Relaxed crystal structures

Ag2SiTe2Se (Cmc21), relaxed in HSE06+D3:
{"group": "Cmc2_1", "cell": {"a": 12.904, "b": 7.396, "c": 6.772}, "sites": [["Ag", "8b", 0.1466, 0.1537, 0], ["Si", "4a", 0, 0.3567, 0.4913], ["Te", "8b", 0.1595, 0.2019, 0.398], ["Se", "4a", 0, 0.3585, 0.846]]}

Ag2SiO3 (Cmc21), relaxed in HSE06+D3:
{"group": "Cmc2_1", "cell": {"a": 9.854, "b": 6.557, "c": 4.926}, "sites": [["Ag", "8b", 0.1548, 0.1135, 0], ["Si", "4a", 0, 0.3587, 0.5136], ["O", "8b", 0.1362, 0.2328, 0.4549], ["O", "4a", 0, 0.4278, 0.8366]]}

NaAgF4 (Cmc21), relaxed in HSE06+D3:
{"group": "Cmc2_1", "cell": {"a": 5.433, "b": 11.844, "c": 5.197}, "sites": [["Na", "4a", 0, 0.1047, 0.5], ["Ag", "4a", 0, 0.6208, 0.0208], ["F", "8b", 0.241, 0.6997, 0.2128], ["F", "8b", 0.2442, 0.5429, 0.824]]}

BiF5 (Cmc21), relaxed in HSE06+D3:
{"group": "Cmc2_1", "cell": {"a": 5.362, "b": 11.184, "c": 6.411}, "sites": [["Bi", "4a", 0, 0.2893, 0.02], ["F", "4a", 0, 0.1195, 0.9643], ["F", "8b", 0.2493, 0.2195, 0.2578], ["F", "8b", 0.2345, 0.4199, 0.0675]]}

UOF4 (Cmc21), relaxed in HSE06+D3:
{"group": "Cmc2_1", "cell": {"a": 5.663, "b": 10.604, "c": 6.795}, "sites": [["U", "4a", 0, 0.2767, 0.013], ["O", "4a", 0, 0.1196, 0.9453], ["F", "8b", 0.2474, 0.2078, 0.2542], ["F", "8b", 0.2095, 0.4216, 0.0765]]}

CuF2 (Cmc21), relaxed in HSE06+D3:
{"group": "Cmc2_1", "cell": {"a": 10.06, "b": 5.361, "c": 5.469}, "sites": [["Cu", "8b", 0.1358, 0.181, 0.25], ["F", "8b", 0.2605, 0.4102, 0.3809], ["F", "4a", 0, 0.4161, 0.1976], ["F", "4a", 0, 0.9572, 0.1315]]}

AgF2 (Fmm2), relaxed in HSE06+D3:
{"group": "Fmm2", "cell": {"a": 5.585, "b": 11.07, "c": 5.669}, "sites": [["Ag", "8c", 0, 0.1336, 0], ["F", "8b", 0.25, 0.25, 0.1514], ["F", "8d", 0.2396, 0, 0.8876]]}

CuF2 (Fmm2), relaxed in HSE06+D3:
{"group": "Fmm2", "cell": {"a": 5.232, "b": 10.062, "c": 5.531}, "sites": [["Cu", "8c", 0, 0.1357, 0], ["F", "8b", 0.25, 0.25, 0.1378], ["F", "8d", 0.2351, 0, 0.9159]]}

AgF2 (Cmc21), relaxed in r2SCAN:
{"group": "Cmc2_1", "cell": {"a": 11.14, "b": 5.696, "c": 5.74}, "sites": [["Ag", "8b", 0.135, 0.1584, 0.25], ["F", "8b", 0.2473, 0.0398, 0.9729], ["F", "4a", 0, 0.1801, 0.5127], ["F", "4a", 0, 0.3081, 0.0449]]}

Cu2ClF3 (Cmc21), relaxed in HSE06+D3:
{"group": "Cmc2_1", "cell": {"a": 10.096, "b": 5.561, "c": 6.07}, "sites": [["Cu", "8b", 0.1421, 0.1538, 0.25], ["F", "8b", 0.24, 0.4215, 0.3694], ["F", "4a", 0, 0.3488, 0.1601], ["Cl", "4a", 0, 0.8508, 0.1536]]}

CuCl2 (Cmc21), relaxed in HSE06+D3:
{"group": "Cmc2_1", "cell": {"a": 11.218, "b": 6.489, "c": 6.695}, "sites": [["Cu", "8b", 0.1391, 0.1349, 0.25], ["Cl", "8b", 0.2441, 0.3952, 0.4109], ["Cl", "4a", 0, 0.3631, 0.155], ["Cl", "4a", 0, 0.8889, 0.1669]]}

CuCl2 (C2/m), relaxed in HSE06+D3:
{"group": "C2/m", "cell": {"a": 6.798, "b": 3.289, "c": 6.514, "beta": 119.43}, "sites": [["Cu", "2a", 0, 0, 0], ["Cl", "4i", 0.2699, 0, 0.7618]]}

CuCl2 (Pnnm), relaxed in HSE06+D3:
{"group": "Pnnm", "cell": {"a": 6.684, "b": 5.778, "c": 3.298}, "sites": [["Cu", "2a", 0, 0, 0], ["Cl", "4g", 0.375, 0.2732, 0]]}
